Relaxed structures from a DFT study of gaseous Zr(MeCp)2Me; name: methylbis(methylcyclopentadienyl)zirconium

They can include metastable forms and fragments. An ion may have rearranged or come apart. Learned potentials proposed many of the starting structures.

The neutral form of Zr(MeCp)2Me (13 C, 17 H and 1 Zr atoms, doublet), relaxed in ωB97X-D3(BJ):
31
pbc="F F F"
Zr 0.093 -0.051 -0.076
C -0.655 -1.253 -2.127
C -1.65 -1.527 -1.151
C -3.095 -1.121 -1.22
C -1.032 -2.266 -0.112
C 0.339 -2.473 -0.444
C 0.564 -1.849 -1.7
H -0.814 -0.706 -3.058
H -3.521 -0.992 -0.215
H -3.687 -1.891 -1.742
H -3.218 -0.174 -1.767
H -1.528 -2.603 0.799
H 1.064 -3.047 0.132
H 1.509 -1.832 -2.243
C 0.82 2.333 0.189
C 1.678 1.571 1.017
C 1.786 1.665 2.514
C 2.434 0.708 0.173
C 2.048 0.962 -1.173
C 1.036 1.96 -1.167
H 0.091 3.062 0.542
H 2.559 2.398 2.8
H 2.064 0.696 2.955
H 0.834 1.984 2.962
H 3.21 0.017 0.504
H 2.463 0.481 -2.058
H 0.548 2.392 -2.04
C -1.33 0.365 1.656
H -1.434 1.418 1.968
H -2.343 -0.065 1.579
H -0.836 -0.162 2.503

The cation of Zr(MeCp)2Me (13 C, 17 H and 1 Zr atoms, charge +1, singlet), relaxed in ωB97X-D3(BJ):
31
pbc="F F F"
Zr 0.017 -0.036 -0.02
C -0.447 -1.329 -2.04
C -1.59 -1.494 -1.201
C -2.981 -1 -1.485
C -1.168 -2.196 -0.044
C 0.224 -2.479 -0.173
C 0.665 -1.959 -1.413
H -0.441 -0.845 -3.018
H -3.532 -0.792 -0.557
H -3.54 -1.769 -2.041
H -2.974 -0.091 -2.106
H -1.805 -2.482 0.793
H 0.837 -3.024 0.549
H 1.677 -2.026 -1.814
C 0.668 2.323 0.286
C 1.651 1.556 0.959
C 1.95 1.58 2.431
C 2.325 0.772 -0.03
C 1.789 1.097 -1.305
C 0.744 2.032 -1.111
H -0.021 3.024 0.758
H 2.74 2.32 2.632
H 2.315 0.606 2.79
H 1.065 1.865 3.017
H 3.156 0.09 0.16
H 2.109 0.683 -2.261
H 0.133 2.484 -1.895
C -1.277 0.281 1.747
H -1.335 1.295 2.169
H -2.284 -0.161 1.759
H -0.67 -0.324 2.465

The anion of Zr(MeCp)2Me (13 C, 17 H and 1 Zr atoms, charge -1, singlet), relaxed in ωB97X-D3(BJ):
31
pbc="F F F"
Zr 0.138 -0.044 -0.134
C -0.784 -1.135 -2.131
C -1.659 -1.584 -1.1
C -3.119 -1.246 -0.991
C -0.91 -2.341 -0.18
C 0.453 -2.414 -0.607
C 0.519 -1.679 -1.841
H -1.087 -0.61 -3.036
H -3.528 -1.568 -0.021
H -3.702 -1.739 -1.789
H -3.273 -0.157 -1.074
H -1.305 -2.743 0.757
H 1.235 -3.03 -0.166
H 1.395 -1.593 -2.481
C 0.951 2.35 0.1
C 1.684 1.585 1.027
C 1.642 1.723 2.522
C 2.437 0.601 0.31
C 2.163 0.814 -1.089
C 1.217 1.886 -1.219
H 0.22 3.115 0.367
H 2.571 2.178 2.91
H 1.523 0.736 3.001
H 0.795 2.35 2.839
H 3.2 -0.05 0.737
H 2.636 0.284 -1.914
H 0.854 2.333 -2.144
C -1.401 0.458 1.576
H -1.48 1.524 1.858
H -2.427 0.064 1.461
H -0.959 -0.069 2.453
